Relaxed point defects in Zr6O11 (Pmm2)

Each is one defect in a periodic cell, named by the atoms that it adds and removes. Nearby atoms may have rearranged, and its site needn't be the most stable one. Unless it was free, the lattice is the bulk crystal's, which may come from another functional.

One O vacancy (O87Zr48, charge -1, atomic moments summing to 0.6 μB), loosely relaxed in r2SCAN:
135
Lattice="7.174 -7.2078 0 -7.174 -7.2078 0 0 0 -15.6119" pbc="T T T"
Zr -3.567 -7.217 -15.596
Zr 3.571 -7.222 -15.597
Zr -3.568 -3.615 -15.604
Zr 3.57 -3.614 -15.599
Zr 0.001 -7.244 -15.538
Zr 0.004 -3.6 -15.528
O -3.32 -5.416 -14.677
O 3.332 -5.42 -14.679
O 0.002 -9.137 -14.565
O -3.595 -9.018 -14.6
O 3.605 -9.022 -14.595
O 0.008 -5.425 -14.588
O 0.007 -1.708 -14.571
O 0.002 -12.622 -14.536
O -1.939 -10.894 -14.02
O 1.944 -10.894 -14.026
O 5.259 -7.154 -14.005
O -5.25 -7.147 -14.007
O -1.703 -7.276 -13.94
O 1.714 -7.282 -13.946
O -1.689 -3.568 -13.933
O 1.709 -3.57 -13.932
Zr -1.756 -9.115 -13.019
Zr 1.769 -9.119 -13.016
Zr 5.396 -8.95 -13.016
Zr -5.388 -8.941 -13.025
Zr -1.815 -5.422 -13.01
Zr 1.825 -5.436 -13.016
Zr -1.632 -12.623 -12.946
Zr 1.64 -12.615 -12.943
O -3.576 -9.072 -11.983
O 3.584 -9.082 -11.976
O -3.655 -5.456 -12.013
O 0.009 -5.407 -11.969
O 3.663 -5.443 -12.012
O 0.008 -8.766 -11.94
O 0.007 -1.991 -11.947
Zr -3.585 -10.768 -10.459
Zr -3.563 -7.167 -10.468
Zr -0.024 -7.165 -10.457
Zr 3.544 -7.152 -10.462
Zr -3.539 -3.566 -10.452
Zr 0.061 -3.62 -10.477
Zr 0.014 -10.753 -10.435
Zr -0.006 -0.046 -10.417
O 0.005 -12.597 -9.56
O -3.584 -8.983 -9.419
O 0.007 -8.956 -9.377
O 3.579 -8.972 -9.422
O -3.633 -5.404 -9.428
O -0.01 -5.375 -9.35
O 3.625 -5.385 -9.426
O -0.019 -1.853 -9.375
O -1.782 -10.787 -8.9
O 1.781 -10.788 -8.895
O -5.426 -7.209 -8.893
O -1.81 -7.183 -8.904
O 1.83 -7.174 -8.888
O 5.419 -7.197 -8.891
O -1.903 -3.597 -8.862
O 1.82 -3.595 -8.906
Zr 1.807 -12.598 -7.892
Zr -1.79 -8.991 -7.867
Zr 1.79 -8.988 -7.873
Zr 5.374 -8.996 -7.867
Zr -1.793 -5.386 -7.859
Zr 1.774 -5.388 -7.855
Zr 5.359 -5.39 -7.885
Zr 1.781 -1.789 -7.861
O -0.002 -12.603 -6.878
O -3.591 -9.007 -6.816
O 0.001 -8.995 -6.793
O 3.581 -8.998 -6.805
O -3.597 -5.405 -6.821
O -0.008 -5.398 -6.779
O 3.585 -5.389 -6.825
O -0.009 -1.796 -6.79
O -1.792 -10.8 -6.282
O 1.79 -10.804 -6.281
O -5.387 -7.211 -6.278
O -1.798 -7.205 -6.272
O 1.788 -7.189 -6.268
O 5.376 -7.195 -6.277
O -1.797 -3.605 -6.257
O 1.786 -3.599 -6.272
Zr -3.581 -10.807 -5.25
Zr 0 -10.799 -5.249
Zr 3.573 -10.807 -5.244
Zr -3.599 -7.208 -5.247
Zr -0.006 -7.205 -5.238
Zr 3.588 -7.211 -5.244
Zr -0.005 -3.605 -5.232
Zr -0.006 -0.011 -5.246
O -0.002 -12.612 -4.236
O -3.588 -9.008 -4.209
O -0.001 -9.001 -4.194
O 3.585 -9.009 -4.203
O -3.61 -5.405 -4.222
O 0 -5.405 -4.181
O 3.607 -5.404 -4.224
O -0.001 -1.808 -4.192
O -1.793 -10.805 -3.655
O 1.788 -10.806 -3.654
O -5.383 -7.213 -3.652
O 5.383 -7.214 -3.651
O -1.796 -7.202 -3.642
O 1.796 -7.203 -3.64
O -1.794 -3.609 -3.634
O 1.796 -3.609 -3.641
Zr -1.792 -9.003 -2.619
Zr 1.793 -9.004 -2.616
Zr -5.355 -5.406 -2.641
Zr -1.763 -5.406 -2.607
Zr 1.768 -5.405 -2.61
Zr 5.357 -5.405 -2.643
Zr -1.789 -1.807 -2.612
Zr 1.795 -1.808 -2.617
O 0 -12.62 -1.601
O -0.001 -9.094 -1.58
O -3.586 -9.017 -1.597
O 3.589 -9.023 -1.594
O -3.562 -5.402 -1.624
O 0.003 -5.419 -1.557
O 3.564 -5.411 -1.625
O 0.004 -1.718 -1.583
O -1.81 -10.855 -1.03
O 1.81 -10.853 -1.032
O -1.762 -7.26 -1.011
O 1.765 -7.266 -1.01
O -5.359 -7.173 -1.025
O 5.364 -7.18 -1.025
O -1.752 -3.564 -1.006
O 1.76 -3.566 -1.009
Zr 0.002 -14.401 -0.058
Zr 0 -10.855 -0.066

One O vacancy (O87Zr48, charge -3, atomic moments summing to 1.7 μB), loosely relaxed in r2SCAN:
135
Lattice="7.174 -7.2078 0 -7.174 -7.2078 0 0 0 -15.6119" pbc="T T T"
Zr -3.585 -7.253 -15.573
Zr 3.558 -7.225 -15.596
Zr -3.577 -3.643 -15.569
Zr -0.005 -7.314 -15.533
Zr -0.001 -3.644 -15.467
O -3.208 -5.454 -14.711
O 3.241 -5.431 -14.721
O 0.057 -9.188 -14.563
O -3.62 -9.065 -14.621
O 3.706 -9.01 -14.601
O 0.01 -5.49 -14.573
O 0.017 -1.698 -14.587
O 0.096 -12.631 -14.524
O -1.923 -10.964 -14.131
O 5.308 -7.083 -14.122
O 2.106 -10.925 -13.981
O -1.684 -7.357 -13.968
O 1.75 -7.336 -13.955
O -5.155 -7.149 -13.973
O -1.646 -3.596 -13.867
O 1.664 -3.595 -13.903
Zr 5.431 -8.862 -13.091
Zr -1.681 -9.236 -13.006
Zr 1.775 -9.187 -12.959
Zr -5.383 -8.939 -13.007
Zr -1.78 -5.525 -13.03
Zr 1.838 -5.488 -13.021
Zr 1.633 -12.622 -12.854
Zr -1.507 -12.616 -12.835
O -3.54 -9.212 -12.046
O 3.691 -9.226 -11.986
O 0.022 -8.616 -11.96
O -3.601 -5.433 -12.002
O 3.698 -5.431 -12.046
O -0.044 -2.157 -11.985
O 0.019 -5.362 -11.941
Zr 0.039 -14.333 -10.456
Zr 0.015 -10.855 -10.521
Zr -3.478 -10.756 -10.495
Zr -3.594 -7.115 -10.495
Zr 3.694 -7.093 -10.529
Zr 0.257 -3.582 -10.461
Zr 3.464 -10.745 -10.418
Zr -0.009 -7.169 -10.419
O -3.537 -8.944 -9.458
O -0.018 -9.022 -9.389
O 3.499 -8.89 -9.43
O -3.579 -5.415 -9.381
O 3.558 -5.413 -9.407
O 0.001 -1.811 -9.388
O 0.006 -12.579 -9.328
O -0.039 -5.293 -9.339
O -1.854 -10.805 -8.916
O 1.863 -10.794 -8.903
O -5.385 -7.185 -8.899
O -1.727 -7.162 -8.874
O 5.386 -7.183 -8.938
O 1.825 -3.566 -8.912
O -1.971 -3.536 -8.85
O 1.634 -7.153 -8.836
Zr -1.801 -12.59 -7.885
Zr 1.784 -12.597 -7.86
Zr -5.411 -8.971 -7.882
Zr -1.789 -8.976 -7.911
Zr 1.766 -8.957 -7.897
Zr 5.36 -8.975 -7.896
Zr 1.758 -5.375 -7.858
Zr -1.808 -5.334 -7.901
O -0.011 -12.61 -6.783
O -3.601 -9.012 -6.843
O -0.011 -8.986 -6.787
O 3.562 -8.981 -6.814
O -3.594 -5.384 -6.794
O -0.03 -5.384 -6.763
O 3.568 -5.374 -6.823
O -0.019 -1.767 -6.804
O -1.794 -10.806 -6.296
O 1.771 -10.809 -6.273
O -5.392 -7.195 -6.278
O -1.815 -7.219 -6.264
O 1.777 -7.178 -6.255
O 5.362 -7.18 -6.293
O -1.806 -3.572 -6.252
O 1.766 -3.582 -6.276
Zr -3.591 -10.796 -5.275
Zr -0.027 -7.199 -5.251
Zr 3.578 -7.211 -5.252
Zr -0.02 -10.798 -5.238
Zr 3.561 -10.81 -5.249
Zr -3.601 -7.191 -5.249
Zr 7.15 -7.202 -5.245
Zr -0.018 -3.606 -5.236
O -0.032 -12.606 -4.195
O -3.599 -8.995 -4.227
O -0.02 -8.987 -4.188
O 3.566 -9.01 -4.207
O -3.64 -5.396 -4.209
O -0.002 -5.399 -4.171
O 3.604 -5.395 -4.236
O -0.012 -1.807 -4.204
O -1.807 -10.791 -3.679
O 5.367 -7.219 -3.678
O 1.758 -10.802 -3.635
O -5.409 -7.202 -3.642
O -1.813 -7.181 -3.643
O 1.796 -7.198 -3.634
O -1.805 -3.612 -3.626
O 1.792 -3.601 -3.643
Zr 5.338 -5.4 -2.669
Zr -1.806 -8.989 -2.624
Zr 1.778 -8.996 -2.606
Zr 5.37 -9.013 -2.606
Zr -5.371 -5.398 -2.609
Zr -1.769 -5.396 -2.577
Zr 1.748 -5.394 -2.609
Zr 1.77 -1.799 -2.614
O -0.038 -12.63 -1.583
O -0.019 -9.081 -1.573
O 3.57 -9.056 -1.596
O -3.604 -9.001 -1.612
O -3.57 -5.373 -1.622
O 3.548 -5.399 -1.642
O -0.012 -1.678 -1.603
O -0.001 -5.422 -1.542
O -1.83 -10.847 -1.088
O 5.33 -7.188 -1.084
O 1.781 -10.876 -0.992
O -1.768 -7.266 -1.023
O 1.757 -7.284 -1.024
O -5.373 -7.151 -1.008
O -1.737 -3.558 -0.983
O 1.732 -3.553 -1.008
Zr 7.121 -7.175 -0.056
Zr -0.062 -10.905 -0.042
Zr 3.565 -3.64 0.001

One interstitial Zr atom (O88Zr49, charge +2), loosely relaxed in r2SCAN:
137
Lattice="7.174 -7.2078 0 -7.174 -7.2078 0 0 0 -15.6119" pbc="T T T"
O -0.005 -12.673 -14.665
O -3.584 -5.465 -14.663
O -3.598 -9.173 -14.573
O -0.106 -9.115 -14.574
O 3.689 -9.117 -14.57
O -0.025 -5.562 -14.596
O 3.61 -5.562 -14.596
O 0.008 -1.967 -14.572
O 1.791 -10.801 -14.253
O -5.384 -7.383 -14.116
O 1.793 -7.376 -14.012
O -1.89 -7.337 -14.001
O 5.475 -7.336 -13.999
O 1.793 -3.782 -14.023
O -1.825 -10.957 -13.929
O -1.762 -3.75 -13.924
Zr -5.382 -5.438 -13.433
Zr 1.796 -1.999 -13.147
Zr -1.807 -9.159 -13.039
Zr 1.798 -9.18 -13.021
Zr -1.882 -5.591 -13.028
Zr 1.791 -5.599 -13.023
Zr 5.463 -5.588 -13.028
Zr -1.775 -1.951 -13.039
O 0.209 -13.207 -12.074
O -3.805 -6.033 -12.08
O -0.037 -5.587 -12.027
O 3.619 -5.577 -12.025
O -3.678 -8.985 -11.909
O 0.039 -8.995 -11.939
O 3.552 -8.978 -11.934
O 0.096 -1.767 -11.908
Zr 1.803 -12.504 -10.584
Zr -3.666 -10.655 -10.408
Zr -0.269 -10.491 -10.362
Zr 3.861 -10.482 -10.356
Zr -3.241 -7.221 -10.393
Zr 6.83 -7.213 -10.395
Zr 0.094 -7.035 -10.434
Zr 3.491 -7.034 -10.436
Zr 0.085 -3.439 -10.406
O -0.171 -12.478 -9.532
O -3.389 -5.267 -9.55
O 0.01 -5.27 -9.419
O 3.575 -5.273 -9.415
O -3.608 -8.936 -9.313
O 0.026 -8.846 -9.283
O 3.566 -8.835 -9.278
O 0.03 -1.719 -9.314
O 1.804 -10.795 -8.967
O -1.827 -10.67 -8.873
O 1.791 -7.095 -8.913
O -5.366 -7.021 -8.926
O -1.753 -3.454 -8.872
O 1.794 -3.477 -8.895
O -1.775 -7.118 -8.849
O 5.371 -7.114 -8.848
Zr -1.804 -12.483 -7.865
Zr 1.795 -8.954 -7.862
Zr -5.377 -8.805 -7.873
Zr -1.78 -5.274 -7.871
Zr 1.796 -5.29 -7.831
Zr 1.792 -12.517 -7.708
Zr -1.796 -8.9 -7.724
Zr 5.387 -8.895 -7.722
O -0.046 -12.525 -6.804
O -0.014 -5.361 -6.807
O 3.603 -5.36 -6.804
O -3.539 -5.314 -6.812
O 0.019 -8.972 -6.741
O 3.571 -8.974 -6.74
O -3.629 -8.928 -6.743
O 0.046 -1.719 -6.743
O 1.793 -10.76 -6.293
O -1.814 -10.717 -6.277
O -1.79 -7.196 -6.252
O 1.795 -7.152 -6.301
O -5.379 -7.101 -6.283
O 1.795 -3.623 -6.268
O -1.769 -3.509 -6.277
O 5.379 -7.197 -6.249
Zr -0.005 -10.78 -5.221
Zr 3.594 -10.78 -5.223
Zr -3.581 -7.214 -5.205
Zr 0.019 -7.195 -5.232
Zr 3.57 -7.196 -5.23
Zr 0.018 -3.597 -5.228
Zr 3.573 -3.596 -5.227
Zr -0.002 -0.007 -5.202
O 0.028 -12.6 -4.212
O -3.569 -9.011 -4.16
O -0.01 -8.981 -4.163
O 3.599 -8.982 -4.162
O -3.613 -5.392 -4.216
O 0.004 -5.393 -4.195
O 3.585 -5.393 -4.194
O -0.016 -1.805 -4.159
O -1.773 -10.814 -3.658
O 1.794 -10.793 -3.712
O -5.38 -7.23 -3.681
O -1.816 -7.2 -3.652
O 1.795 -7.204 -3.672
O 5.406 -7.2 -3.65
O -1.814 -3.607 -3.658
O 1.795 -3.596 -3.651
Zr 1.793 -12.606 -2.668
Zr 1.794 -9.015 -2.655
Zr -1.796 -12.61 -2.638
Zr -5.381 -9 -2.622
Zr -1.812 -9.002 -2.633
Zr -1.791 -5.403 -2.639
Zr 1.794 -5.399 -2.639
Zr -1.775 -1.794 -2.632
O -0.013 -12.626 -1.624
O -0.003 -9.084 -1.577
O 3.591 -9.085 -1.576
O -3.603 -9.018 -1.562
O 0.006 -5.465 -1.587
O 3.582 -5.464 -1.586
O -3.574 -5.418 -1.624
O 0.016 -1.81 -1.562
O 1.794 -10.867 -1.152
O -5.381 -7.212 -1.071
O -1.83 -10.855 -1.033
O -1.79 -7.279 -1.034
O 1.794 -7.303 -1.037
O 5.377 -7.28 -1.033
O 1.794 -3.678 -1.029
O -1.758 -3.648 -1.031
Zr 0.003 -10.862 -0.117
Zr -3.591 -3.654 -0.117
Zr -3.593 -7.365 -0.033
Zr -0.001 -7.337 -0.022
Zr 3.589 -7.338 -0.021
Zr 0.006 -3.783 -0.004
Zr 3.582 -3.783 -0.004
Zr 0.006 -0.158 -0.031

One interstitial Zr atom (O88Zr49, charge +4), loosely relaxed in r2SCAN:
137
Lattice="7.174 -7.2078 0 -7.174 -7.2078 0 0 0 -15.6119" pbc="T T T"
Zr -0.015 -10.666 -15.586
Zr -3.572 -7.337 -15.59
O 0.029 -12.62 -14.689
O -3.617 -5.389 -14.69
O 3.586 -8.953 -14.572
O -0.175 -5.423 -14.558
O 3.762 -5.383 -14.563
O 0.002 -1.854 -14.572
O -3.528 -9.166 -14.506
O -0.066 -8.838 -14.501
O 1.713 -10.681 -14.11
O -5.308 -7.325 -14.105
O 1.832 -7.106 -14.079
O 1.755 -3.7 -14.075
O 5.455 -7.233 -14.03
O -1.866 -3.568 -14.04
O -1.508 -10.817 -13.791
O -2.099 -7.192 -13.763
Zr 1.793 -12.606 -13.495
Zr -1.714 -12.674 -13.058
Zr 1.809 -8.87 -13.138
Zr -1.878 -5.325 -13.06
Zr 1.791 -1.932 -13.139
Zr -1.786 -1.798 -13.059
Zr -1.788 -9.007 -12.91
Zr 1.785 -5.403 -12.95
O 0.321 -13.172 -12.071
O -3.917 -4.791 -12.088
O -0.052 -5.504 -11.965
O 3.627 -5.299 -11.975
O 0.172 -9.089 -11.857
O -3.745 -8.962 -11.853
O 3.521 -8.999 -11.914
O 0.077 -1.793 -11.918
Zr -5.361 -5.416 -10.576
Zr 6.863 -7.322 -10.424
Zr 0.158 -7.168 -10.426
Zr 3.551 -7.229 -10.42
Zr 3.433 -3.672 -10.432
Zr 0.045 -3.601 -10.422
Zr -3.269 -3.492 -10.42
Zr -0.328 -10.582 -10.262
Zr -3.246 -7.478 -10.259
O -3.379 -5.478 -9.598
O -0.137 -12.565 -9.541
O 0.008 -5.413 -9.388
O 3.578 -5.417 -9.385
O 3.598 -8.973 -9.328
O 0.002 -1.84 -9.334
O -3.605 -9.109 -9.222
O 0.039 -8.95 -9.235
O 1.876 -10.932 -8.925
O 1.809 -7.229 -8.942
O 5.372 -7.213 -8.908
O -5.399 -7.112 -8.922
O -1.774 -3.605 -8.909
O 1.774 -3.602 -8.944
O -1.793 -10.79 -8.809
O -1.775 -7.263 -8.807
Zr 1.811 -9.083 -7.832
Zr -5.396 -8.955 -7.837
Zr -1.764 -5.411 -7.84
Zr 1.79 -5.415 -7.829
Zr 5.345 -5.419 -7.829
Zr -1.791 -1.808 -7.765
Zr 1.777 -12.623 -7.65
Zr -1.797 -9.024 -7.635
O -0.062 -12.614 -6.783
O 3.579 -9.061 -6.755
O -3.538 -5.429 -6.812
O -0.001 -5.44 -6.786
O 3.583 -5.404 -6.783
O 0.012 -1.778 -6.756
O 0.045 -9.066 -6.698
O -3.637 -8.978 -6.691
O 1.797 -10.859 -6.265
O -5.392 -7.18 -6.263
O 1.802 -7.221 -6.32
O 5.355 -7.243 -6.305
O -1.77 -3.598 -6.308
O 1.782 -3.623 -6.319
O -1.823 -10.776 -6.219
O -1.773 -7.268 -6.218
Zr -0.008 -10.797 -5.178
Zr -3.586 -7.239 -5.182
Zr 0.039 -7.222 -5.205
Zr 3.572 -7.217 -5.227
Zr 7.147 -7.226 -5.212
Zr -3.563 -3.603 -5.219
Zr 0.01 -3.612 -5.228
Zr 3.542 -3.603 -5.2
O -0.001 -12.624 -4.196
O 3.596 -9.016 -4.17
O -3.59 -5.413 -4.206
O 0.027 -5.411 -4.187
O 3.561 -5.417 -4.186
O -0.015 -1.816 -4.168
O -3.57 -9.024 -4.113
O -0.017 -9.009 -4.115
O 1.789 -10.811 -3.673
O -5.38 -7.225 -3.671
O 1.793 -7.229 -3.683
O 5.38 -7.212 -3.687
O -1.798 -3.617 -3.689
O 1.796 -3.596 -3.681
O -1.78 -10.822 -3.607
O -1.805 -7.211 -3.604
Zr 1.796 -5.414 -2.667
Zr -1.793 -1.812 -2.658
Zr -1.763 -12.637 -2.637
Zr -5.372 -9.001 -2.629
Zr -1.792 -9.018 -2.597
Zr 1.787 -9.035 -2.636
Zr -5.382 -5.414 -2.635
Zr -1.822 -5.399 -2.636
O 0 -12.694 -1.613
O 3.579 -9.036 -1.574
O -0.004 -5.418 -1.577
O 3.596 -5.39 -1.577
O -3.588 -5.347 -1.615
O 0.005 -1.786 -1.571
O -3.592 -9.029 -1.513
O 0.011 -8.986 -1.511
O 1.754 -10.811 -1.064
O -5.343 -7.219 -1.062
O 1.827 -7.179 -1.075
O 5.37 -7.238 -1.073
O -1.786 -3.582 -1.076
O 1.766 -3.627 -1.07
O -1.783 -10.8 -0.969
O -1.798 -7.214 -0.96
Zr 3.578 -10.751 -0.108
Zr 0.046 -7.14 -0.085
Zr 3.55 -3.662 -0.082
Zr 0.007 -0.051 -0.105
Zr 3.618 -7.162 -0.043
Zr -0.029 -3.64 -0.046

One interstitial Zr atom (O88Zr49, charge -2), loosely relaxed in r2SCAN:
137
Lattice="7.174 -7.2078 0 -7.174 -7.2078 0 0 0 -15.6119" pbc="T T T"
Zr 0.006 -7.19 -15.607
Zr 3.583 -7.19 -15.608
Zr 0.005 -3.633 -15.61
Zr 3.584 -3.634 -15.608
O 0.015 -12.619 -14.626
O -3.566 -9.044 -14.61
O -0.022 -8.987 -14.608
O 3.608 -8.986 -14.608
O -3.601 -5.411 -14.628
O -0.019 -5.411 -14.598
O 3.606 -5.412 -14.597
O -0.019 -1.836 -14.61
O 1.793 -10.751 -14.086
O -5.379 -7.279 -14.091
O -1.756 -10.823 -14.019
O -1.832 -7.206 -14.019
O 1.793 -7.199 -13.997
O 5.421 -7.206 -14.018
O -1.831 -3.614 -14.019
O 1.794 -3.624 -14
Zr -5.379 -5.412 -13.283
Zr -1.732 -12.617 -13.001
Zr -1.794 -9.014 -13.035
Zr 1.795 -8.993 -13.003
Zr -1.852 -5.409 -13.002
Zr -1.79 -1.806 -13.035
Zr 1.795 -1.83 -13.009
Zr 1.794 -5.411 -12.933
O -0.004 -9.059 -11.997
O 3.594 -9.056 -11.996
O -3.585 -8.967 -11.997
O -0.058 -5.408 -12.014
O 3.647 -5.409 -12.014
O 0.001 -1.756 -11.999
O 0.027 -12.612 -11.921
O -3.61 -5.403 -11.925
Zr -0.29 -10.703 -10.477
Zr -3.296 -7.339 -10.474
Zr 6.885 -7.336 -10.477
Zr 0.143 -7.156 -10.499
Zr 3.445 -7.156 -10.5
Zr -5.376 -5.407 -10.524
Zr 0.14 -3.682 -10.494
Zr 3.448 -3.684 -10.495
Zr -3.292 -3.493 -10.477
O -0.126 -12.623 -9.382
O -3.629 -9.072 -9.389
O 0.042 -8.969 -9.386
O 3.55 -8.967 -9.384
O -3.447 -5.412 -9.391
O 0.05 -1.859 -9.391
O -0.081 -5.418 -9.341
O 3.671 -5.418 -9.34
O -1.768 -10.786 -8.866
O -1.82 -7.255 -8.864
O 5.412 -7.254 -8.864
O 1.795 -7.2 -8.921
O -1.809 -3.575 -8.868
O 1.795 -3.634 -8.92
O 1.798 -10.902 -8.842
O -5.37 -7.133 -8.847
Zr -5.379 -8.95 -7.951
Zr -1.774 -12.624 -7.903
Zr 1.794 -9.089 -7.948
Zr -1.812 -5.415 -7.904
Zr 1.795 -5.417 -7.862
Zr -1.791 -9.02 -7.815
Zr -1.794 -1.811 -7.815
Zr -5.384 -5.415 -7.681
O -3.612 -9.005 -6.792
O 0.027 -9.032 -6.789
O 3.562 -9.034 -6.789
O -0.011 -5.416 -6.787
O 3.601 -5.416 -6.786
O 0.026 -1.8 -6.792
O -0.04 -12.624 -6.718
O -3.549 -5.417 -6.723
O -1.801 -10.784 -6.261
O -1.784 -7.253 -6.262
O 5.373 -7.255 -6.261
O 1.795 -7.174 -6.289
O 1.795 -3.656 -6.29
O -1.786 -3.58 -6.263
O 1.793 -10.836 -6.225
O -5.381 -7.205 -6.228
Zr 0.015 -7.209 -5.268
Zr 3.574 -7.209 -5.266
Zr 0.015 -3.621 -5.27
Zr 3.573 -3.621 -5.268
Zr -0.013 -10.815 -5.224
Zr -3.574 -7.224 -5.227
Zr -3.574 -3.608 -5.225
Zr -0.013 -0.016 -5.224
O 0.023 -12.624 -4.166
O -3.573 -9.036 -4.191
O -0.011 -9.001 -4.19
O 3.599 -9.002 -4.19
O -3.612 -5.416 -4.169
O 0 -5.414 -4.195
O 3.588 -5.414 -4.194
O -0.015 -1.829 -4.191
O -1.815 -7.21 -3.651
O 1.795 -7.215 -3.661
O -1.818 -3.62 -3.651
O 1.794 -3.613 -3.662
O -1.769 -10.827 -3.649
O 1.793 -10.807 -3.641
O -5.381 -7.232 -3.643
O 5.402 -7.21 -3.649
Zr -1.793 -9.018 -2.639
Zr 1.793 -9.019 -2.635
Zr -5.38 -5.416 -2.623
Zr -1.798 -5.415 -2.631
Zr 1.794 -5.414 -2.644
Zr 5.386 -5.415 -2.63
Zr -1.794 -1.812 -2.639
Zr 1.794 -1.812 -2.635
O -0.015 -12.622 -1.584
O -3.59 -8.985 -1.594
O 0.005 -9.048 -1.592
O 3.582 -9.049 -1.593
O -3.571 -5.413 -1.587
O 0.007 -5.411 -1.591
O 3.581 -5.411 -1.59
O 0.004 -1.776 -1.594
O 1.794 -10.844 -1.051
O -5.38 -7.19 -1.054
O -1.81 -10.808 -1.041
O -1.774 -7.225 -1.042
O 1.794 -7.221 -1.036
O 5.363 -7.226 -1.041
O -1.776 -3.599 -1.042
O 1.794 -3.601 -1.037
Zr -0.006 -10.784 -0.025
Zr 3.594 -10.783 -0.026
Zr -3.579 -7.246 -0.028
Zr -0.006 -0.038 -0.027

One interstitial Zr atom (O88Zr49, charge -4), loosely relaxed in r2SCAN:
137
Lattice="7.174 -7.2078 0 -7.174 -7.2078 0 0 0 -15.6119" pbc="T T T"
Zr 3.588 -7.163 -15.585
Zr 3.596 -10.785 -15.537
Zr 0.012 -7.202 -15.549
O 0.129 -12.671 -14.654
O -0.272 -1.826 -14.708
O -3.551 -9.119 -14.583
O 0.052 -9.009 -14.612
O 3.547 -8.949 -14.605
O -3.628 -5.467 -14.624
O -0.21 -5.407 -14.642
O 3.529 -5.346 -14.59
O -1.589 -10.877 -14.154
O -5.376 -7.383 -14.113
O 5.343 -7.123 -14.065
O 1.546 -3.584 -14.108
O 1.834 -10.788 -14.009
O -1.865 -7.272 -13.987
O 1.738 -7.148 -13.993
O -1.985 -3.612 -13.924
Zr -5.377 -5.514 -13.278
Zr 5.402 -8.946 -13.056
Zr -1.86 -9.163 -13.032
Zr 1.772 -8.973 -13.002
Zr -1.797 -5.452 -12.988
Zr -1.853 -12.535 -12.911
Zr -5.207 -9.151 -12.916
Zr 1.912 -5.285 -12.933
O 0.072 -1.819 -12.063
O -0.053 -9.078 -12.002
O 3.588 -9.037 -12.005
O -3.509 -8.554 -11.953
O 3.607 -5.983 -12.044
O 0.037 -5.344 -12.035
O 0.019 -12.499 -11.925
O -3.611 -5.332 -11.908
Zr 6.882 -7.307 -10.584
Zr 3.532 -3.625 -10.587
Zr -3.19 -3.484 -10.57
Zr 1.78 -12.546 -10.501
Zr -0.296 -10.675 -10.484
Zr 0.104 -7.127 -10.51
Zr 0.147 -3.595 -10.52
Zr -3.301 -7.213 -10.392
Zr 3.526 -7.233 -10.419
O -0.111 -12.743 -9.357
O -3.541 -9.059 -9.363
O -0.064 -8.872 -9.38
O 0.034 -5.436 -9.36
O 0.098 -1.712 -9.398
O 3.555 -9.116 -9.328
O 3.575 -5.379 -9.338
O -3.494 -5.201 -9.317
O -1.737 -10.796 -8.86
O 5.273 -7.261 -8.922
O 1.858 -7.227 -8.9
O 1.75 -3.589 -8.908
O -1.614 -3.537 -8.928
O 1.503 -10.878 -8.79
O -1.895 -7.159 -8.764
O -5.145 -7.081 -8.842
Zr -1.777 -12.625 -7.959
Zr -5.345 -8.924 -8.007
Zr 1.774 -9.073 -7.947
Zr 1.826 -5.391 -7.888
Zr -1.79 -5.32 -7.9
Zr -1.811 -8.996 -7.811
Zr -1.786 -1.798 -7.824
Zr 1.794 -12.595 -7.665
O -3.639 -8.997 -6.764
O 0.039 -9.028 -6.777
O 3.55 -9.025 -6.78
O -0.027 -5.406 -6.789
O 3.648 -5.445 -6.777
O 0.068 -1.823 -6.819
O -0.071 -12.606 -6.715
O -3.514 -5.407 -6.694
O -1.806 -10.736 -6.267
O 5.396 -7.308 -6.291
O 1.796 -7.147 -6.28
O 1.821 -3.724 -6.284
O -1.785 -3.547 -6.29
O 1.807 -10.856 -6.195
O -1.782 -7.309 -6.205
O -5.386 -7.158 -6.232
Zr 0.022 -7.219 -5.259
Zr 3.586 -7.214 -5.287
Zr 0.041 -3.629 -5.289
Zr 3.588 -3.624 -5.258
Zr -0.025 -10.818 -5.226
Zr -3.575 -7.227 -5.216
Zr -3.563 -3.615 -5.213
Zr -0.005 -0.018 -5.233
O 0.023 -12.63 -4.172
O -3.572 -9.041 -4.174
O -0.023 -9.005 -4.18
O 3.61 -9.008 -4.183
O 0.01 -5.42 -4.201
O 3.592 -5.427 -4.193
O 0 -1.834 -4.222
O -3.615 -5.41 -4.15
O -1.773 -10.837 -3.669
O -5.377 -7.236 -3.652
O 1.798 -7.233 -3.659
O 5.408 -7.221 -3.675
O -1.81 -3.629 -3.658
O 1.795 -3.621 -3.677
O 1.795 -10.809 -3.618
O -1.821 -7.208 -3.62
Zr -1.774 -9.022 -2.621
Zr 1.808 -9.022 -2.61
Zr 5.356 -9.024 -2.637
Zr -5.363 -5.424 -2.6
Zr -1.807 -5.413 -2.606
Zr 1.785 -5.425 -2.646
Zr 5.39 -5.427 -2.639
Zr 1.793 -1.815 -2.64
O -0.012 -12.612 -1.6
O 0.031 -9.117 -1.594
O -3.591 -9.011 -1.584
O 3.582 -9.018 -1.576
O -3.565 -5.545 -1.577
O 0.001 -5.4 -1.606
O 3.582 -5.422 -1.595
O -0.012 -1.837 -1.639
O -1.809 -10.824 -1.087
O -5.402 -7.249 -1.069
O 5.358 -7.212 -1.08
O 1.798 -3.616 -1.079
O 1.851 -10.898 -1.026
O -1.751 -7.308 -1.02
O 1.779 -7.206 -1.035
O -1.84 -3.636 -1.038
Zr 0.006 -10.819 -0.017
Zr -3.58 -7.278 -0.009
Zr 0.003 -3.628 -0.025
Zr 3.594 -3.631 -0.049
Zr -0.024 -0.047 -0.022
